Relaxed point defects in Ba3Te2O9 (P63/mmc)

Each is one defect in a periodic cell, named by the atoms that it adds and removes. Nearby atoms may have rearranged, and its site needn't be the most stable one. Unless it was free, the lattice is the bulk crystal's, which may come from another functional.

As in place of one O atom (AsBa18O53Te12, charge -1), loosely relaxed in r2SCAN:
84
Lattice="8.8189 5.0916 0 0 10.1832 0 0 0 14.3589" pbc="T T T"
O 0.949 3.269 0.792
Ba 0.022 6.753 0.799
Ba 3.018 11.758 0.831
O 7.388 9.507 1.136
Ba 5.467 6.536 1.177
O 5.847 11.767 1.248
O 7.365 14.252 1.207
O 4.248 4.103 1.33
O 2.841 6.685 1.277
As 8.24 7.778 1.27
O 1.509 9.139 1.287
O 4.516 9.225 1.268
Te 0.029 10.051 2.021
Te 2.762 4.979 2.142
Te 5.874 10.145 2.134
O 4.031 5.74 3.495
O 5.954 8.701 3.529
O 4.608 10.848 3.518
O 7.126 10.895 3.531
O 8.789 13.85 3.496
Ba 5.853 3.419 3.635
Ba 2.86 8.423 3.641
O 1.299 0.776 3.764
O 7.443 5.868 3.843
O 2.878 3.511 3.987
O 1.505 5.849 4.036
Ba 0.12 3.401 4.103
Te 8.809 5.121 5.027
Te 5.87 10.192 4.997
Te 2.922 5.091 5.158
O 1.409 9.273 5.836
O 4.441 9.341 5.802
O 5.839 11.861 5.791
O 4.493 4.393 5.914
O 3.118 6.786 5.933
O 7.292 9.41 5.9
O 7.458 14.326 5.89
O 0.05 1.62 6.036
Ba 2.927 1.709 6.248
O 1.587 4.296 6.218
Ba 0.039 6.838 6.311
Ba 5.914 6.771 6.262
Ba 2.914 8.538 8
Ba 5.943 3.456 8.071
Ba 0.027 3.345 8.185
O 7.391 5.962 8.395
O 5.896 8.556 8.404
O 4.461 11.071 8.388
O 7.339 11.071 8.432
O 3.018 3.456 8.503
O 4.429 5.983 8.517
O 0.105 8.569 8.523
O 1.572 6.043 8.551
O 1.474 10.971 8.551
Te 5.885 10.223 9.215
Te 2.992 5.125 9.308
Te 8.764 5.147 9.376
O 7.417 4.358 10.561
O 8.774 6.72 10.607
Ba 5.915 6.793 10.648
O 4.609 9.505 10.63
O 7.141 9.476 10.648
O 1.746 4.402 10.713
O 4.262 4.383 10.738
Ba 0.019 6.894 10.69
O 5.884 11.649 10.692
Ba 2.94 11.851 10.696
O 3.035 6.562 10.85
O 1.151 9.532 10.891
Te 5.859 10.189 12.098
Te 3.079 5.079 12.198
Te 0.027 10.117 12.426
Ba 0.086 3.509 12.593
O 5.793 8.523 12.879
O 7.329 10.989 12.923
O 3.039 3.385 12.956
O 4.466 11.047 12.974
O 1.626 5.845 13.069
O 4.556 5.815 13.075
O 0.129 8.341 13.063
O 1.595 10.874 13.138
Ba 2.992 8.421 13.425
Ba 5.881 13.436 13.434
O 7.682 6.977 14.213

As in place of one O atom (AsBa18O53Te12, charge +1), loosely relaxed in r2SCAN:
84
Lattice="8.8189 5.0916 0 0 10.1832 0 0 0 14.3589" pbc="T T T"
Ba 2.984 1.74 0.329
Ba 0.047 6.837 0.792
Ba 5.964 6.811 0.899
O 8.76 6.844 1.031
O 1.558 9.329 1.034
O 4.455 4.225 1.27
O 2.795 6.752 1.316
O 4.507 9.328 1.309
O 5.852 11.865 1.329
O 7.493 14.422 1.262
O 7.421 9.416 1.387
O 1.727 4.064 1.591
Te 0.171 10.277 1.923
Te 5.918 10.197 2.128
Te 3.12 5.155 2.177
As 2.981 1.801 3.266
O 4.431 5.845 3.375
Ba 6.106 3.551 3.535
O 5.811 8.859 3.635
O 4.457 10.946 3.648
O 6.999 11.015 3.641
O 1.921 5.56 3.741
Ba 2.837 8.469 3.661
Ba 8.761 8.49 3.743
O 7.548 5.978 3.958
O 0.046 8.686 4.081
O 1.766 1.042 4.21
O 3.369 3.208 4.181
Te 5.821 10.27 5.121
Te 8.669 5.113 5.267
Te 2.886 5.189 5.428
O 2.673 6.979 5.911
O 4.39 9.391 5.908
O 7.268 9.438 5.912
O 5.765 11.947 5.908
O 1.308 4.407 6.016
O 7.161 4.353 6.099
O 8.746 6.805 6.109
O 1.309 9.503 6.206
Ba 5.957 6.932 6.287
Ba 8.727 12.014 6.325
Ba 2.836 11.796 6.562
Ba 2.894 8.5 8.143
Ba 8.798 8.55 8.164
O 4.353 5.968 8.345
Ba 5.944 13.587 8.294
O 3.018 3.515 8.396
O 1.506 5.985 8.487
O 5.918 8.538 8.483
O 4.43 11.004 8.544
O 7.305 11.059 8.484
O 8.788 13.638 8.534
O 1.406 0.935 8.616
O 7.323 5.944 8.552
Te 8.783 5.126 9.344
Te 2.96 5.152 9.273
Te 5.898 10.188 9.322
Ba 2.951 1.709 10.731
O 1.735 4.4 10.696
O 4.249 4.455 10.67
O 2.967 6.611 10.732
O 7.212 9.476 10.747
O 8.745 6.552 10.803
Ba 0.021 6.815 10.752
Ba 5.902 6.816 10.762
O 4.694 9.427 10.768
O 1.23 9.473 10.751
O 5.917 11.637 10.756
O 7.529 14.527 10.772
Te 2.981 5.155 12.135
Te 8.787 5.077 12.189
Te 5.961 10.177 12.176
O 1.421 0.85 12.936
O 3.017 3.477 12.9
O 1.521 5.893 13.014
O 7.335 5.859 13.043
O 4.391 5.966 13.026
O 0.014 8.501 13.006
O 5.994 8.533 13.046
O 4.496 10.973 12.96
O 7.357 11.039 13.044
Ba 5.95 3.441 13.448
Ba 3.007 8.463 13.388
Ba 8.815 8.515 13.374

As in place of one O atom (AsBa18O53Te12, charge +3), loosely relaxed in r2SCAN:
84
Lattice="8.8189 5.0916 0 0 10.1832 0 0 0 14.3589" pbc="T T T"
Ba 2.988 1.745 0.344
Ba 0.037 6.808 0.787
Ba 5.953 6.817 0.86
O 0.088 1.724 1.345
O 4.401 4.161 1.274
O 2.834 6.808 1.283
O 4.503 9.303 1.316
O 5.814 11.865 1.349
O 7.414 9.42 1.393
O 1.572 9.458 1.397
O 7.474 14.441 1.352
O 1.662 4.174 1.53
Te 0.073 0.054 2.132
Te 3.105 5.194 2.121
Te 5.902 10.191 2.125
As 2.965 1.805 3.23
O 4.449 5.814 3.324
Ba 5.979 3.498 3.536
O 7.76 5.944 3.593
Ba 2.964 8.418 3.642
O 5.808 8.878 3.649
O 6.956 11.041 3.644
O 1.959 5.566 3.728
Ba 8.791 8.625 3.71
O 0.144 8.908 3.662
O 4.365 10.936 3.686
O 1.525 0.908 3.805
O 3.165 3.056 4.358
Te 5.82 10.277 5.142
Te 8.769 5.177 5.162
Te 2.868 5.197 5.461
O 7.24 4.376 5.842
O 8.731 6.854 5.943
O 2.692 6.991 5.931
O 4.402 9.393 5.943
O 7.273 9.455 5.921
O 5.756 11.967 5.908
O 1.257 4.488 6.03
O 1.348 9.439 6.021
Ba 5.922 6.958 6.391
Ba 8.719 11.989 6.412
Ba 2.883 11.737 6.597
Ba 0 3.468 8.203
Ba 2.902 8.478 8.228
O 4.351 5.96 8.346
Ba 5.922 13.578 8.338
O 3.002 3.508 8.368
O 7.326 5.911 8.525
O 1.508 5.987 8.5
O 5.922 8.536 8.504
O 7.309 11.056 8.5
O 8.78 13.648 8.514
O 1.384 0.901 8.566
O 4.441 11.009 8.558
Te 2.962 5.135 9.274
Te 5.904 10.187 9.346
Te 8.779 5.117 9.361
O 1.739 4.385 10.69
O 4.256 4.436 10.66
O 2.977 6.597 10.735
Ba 2.95 11.881 10.734
O 8.757 6.541 10.804
Ba 0.028 6.8 10.776
Ba 5.906 6.818 10.782
O 4.696 9.424 10.781
O 1.231 9.465 10.76
O 7.213 9.475 10.767
O 5.919 11.637 10.776
O 7.53 14.522 10.813
Te 2.982 5.144 12.136
Te 5.963 10.169 12.198
Te 8.801 15.258 12.213
O 3.025 3.463 12.898
O 1.429 0.837 12.979
O 1.521 5.878 13.017
O 4.396 5.952 13.03
O 4.492 10.958 12.983
O 7.388 5.886 13.104
O 0.058 8.521 13.076
O 5.998 8.525 13.066
O 7.356 11.036 13.069
Ba 0.006 3.413 13.439
Ba 2.996 8.475 13.415
Ba 5.944 13.612 13.401

As in place of one O atom (AsBa18O53Te12, atomic moments summing to 0.8 μB), loosely relaxed in r2SCAN:
84
Lattice="8.8189 5.0916 0 0 10.1832 0 0 0 14.3589" pbc="T T T"
O 0.991 3.209 0.775
Ba 0.015 6.755 0.782
Ba 3.079 11.751 0.801
Ba 5.44 6.566 1.124
As 8.312 7.662 1.214
O 4.247 4.123 1.319
O 2.815 6.729 1.29
O 4.539 9.228 1.275
O 1.455 9.274 1.315
O 7.452 9.396 1.257
O 5.943 11.73 1.262
O 7.331 14.345 1.269
Te 2.754 4.996 2.129
Te 5.9 10.114 2.171
Te 8.789 15.155 2.164
O 4.024 5.743 3.487
O 4.613 10.838 3.524
O 1.208 0.742 3.638
Ba 5.786 3.381 3.639
Ba 2.886 8.407 3.639
O 5.943 8.675 3.566
O 7.13 10.871 3.577
O 8.794 13.791 3.557
O 7.479 5.765 3.706
O 2.852 3.517 3.954
O 1.5 5.853 4.005
Ba 0.093 3.465 4.063
Te 5.857 10.185 5.031
Te 2.904 5.093 5.141
Te 8.789 5.089 5.069
O 1.439 9.33 5.828
O 4.42 9.339 5.822
O 5.821 11.859 5.814
O 4.466 4.385 5.905
O 3.084 6.786 5.926
O 7.284 9.398 5.923
O 7.408 14.352 5.894
O 0.006 1.636 5.954
O 1.557 4.294 6.186
Ba 2.939 1.747 6.311
Ba 0.033 6.82 6.325
Ba 5.87 6.783 6.309
Ba 2.915 8.542 8.034
Ba 5.938 3.456 8.111
Ba 0.016 3.363 8.194
O 7.396 5.968 8.385
O 5.886 8.561 8.418
O 4.462 11.076 8.413
O 7.339 11.069 8.44
O 3.019 3.468 8.491
O 1.565 6.041 8.54
O 4.424 5.998 8.508
O 0.094 8.58 8.497
O 1.468 10.985 8.521
Te 5.889 10.225 9.235
Te 2.991 5.135 9.302
Te 8.771 5.153 9.363
O 7.431 4.367 10.564
O 8.787 6.72 10.598
O 1.753 4.405 10.706
O 4.27 4.393 10.722
Ba 5.918 6.801 10.651
Ba 0.025 6.898 10.686
O 4.617 9.51 10.656
O 7.15 9.471 10.656
O 5.905 11.653 10.711
Ba 2.949 11.852 10.696
O 3.033 6.57 10.842
O 1.163 9.527 10.867
Te 5.876 10.186 12.113
Te 3.086 5.085 12.185
Te 0.044 10.127 12.408
Ba 0.107 3.512 12.566
O 3.061 3.392 12.945
O 5.8 8.523 12.904
O 7.354 10.968 12.946
O 4.496 11.064 12.989
O 1.638 5.845 13.072
O 4.563 5.822 13.061
O 0.121 8.355 13.071
O 1.625 10.868 13.111
Ba 2.987 8.434 13.388
Ba 5.897 13.452 13.398
O 7.695 6.931 14.164

As in place of one O atom (AsBa18O53Te12, charge +2, atomic moments summing to 0.9 μB), loosely relaxed in r2SCAN:
84
Lattice="8.8189 5.0916 0 0 10.1832 0 0 0 14.3589" pbc="T T T"
Ba 2.983 1.749 0.334
Ba 0.041 6.813 0.797
Ba 5.935 6.816 0.882
O 8.781 6.841 1.194
O 1.562 9.357 1.226
O 4.442 4.209 1.272
O 2.815 6.767 1.308
O 4.51 9.315 1.319
O 5.833 11.865 1.34
O 7.464 14.412 1.311
O 7.424 9.427 1.387
O 1.71 4.098 1.577
Te 0.092 0.062 2.024
Te 5.917 10.196 2.132
Te 3.119 5.166 2.167
As 2.983 1.793 3.259
O 4.443 5.83 3.369
Ba 6.044 3.516 3.54
Ba 2.913 8.437 3.649
O 5.822 8.866 3.645
O 6.992 11.027 3.645
O 1.935 5.57 3.741
O 7.7 5.96 3.732
Ba 8.785 8.562 3.722
O 4.44 10.943 3.669
O 0.122 8.8 3.862
O 1.701 0.985 4.101
O 3.311 3.166 4.231
Te 5.829 10.273 5.135
Te 8.73 5.138 5.2
Te 2.883 5.193 5.442
O 7.196 4.37 5.946
O 2.681 6.981 5.924
O 4.401 9.392 5.923
O 7.279 9.448 5.92
O 5.769 11.959 5.91
O 1.297 4.427 6.022
O 8.715 6.821 6.015
O 1.31 9.457 6.138
Ba 5.946 6.951 6.339
Ba 8.733 12.001 6.358
Ba 2.848 11.779 6.552
Ba 2.897 8.492 8.182
Ba 8.804 8.556 8.181
O 4.351 5.962 8.342
Ba 5.938 13.582 8.288
O 3.016 3.511 8.383
O 7.321 5.924 8.537
O 1.503 5.981 8.488
O 5.919 8.54 8.489
O 4.431 11.01 8.54
O 7.305 11.061 8.487
O 8.775 13.642 8.527
O 1.39 0.919 8.586
Te 2.958 5.144 9.273
Te 5.896 10.193 9.327
Te 8.777 5.121 9.354
Ba 2.947 1.707 10.732
O 1.732 4.393 10.693
O 4.248 4.451 10.667
O 2.963 6.607 10.728
O 8.748 6.549 10.804
Ba 0.019 6.81 10.764
Ba 5.898 6.817 10.77
O 4.69 9.428 10.766
O 1.228 9.472 10.758
O 7.208 9.478 10.751
O 5.911 11.64 10.761
O 7.526 14.526 10.797
Te 2.975 5.155 12.133
Te 8.788 5.078 12.201
Te 5.956 10.174 12.179
O 3.018 3.477 12.901
O 1.415 0.845 12.968
O 1.513 5.886 13.018
O 4.383 5.972 13.026
O 4.487 10.964 12.967
O 7.359 5.874 13.081
O 0.035 8.517 13.052
O 5.99 8.531 13.052
O 7.349 11.039 13.053
Ba 5.94 3.434 13.419
Ba 2.99 8.472 13.418
Ba 8.808 8.506 13.409
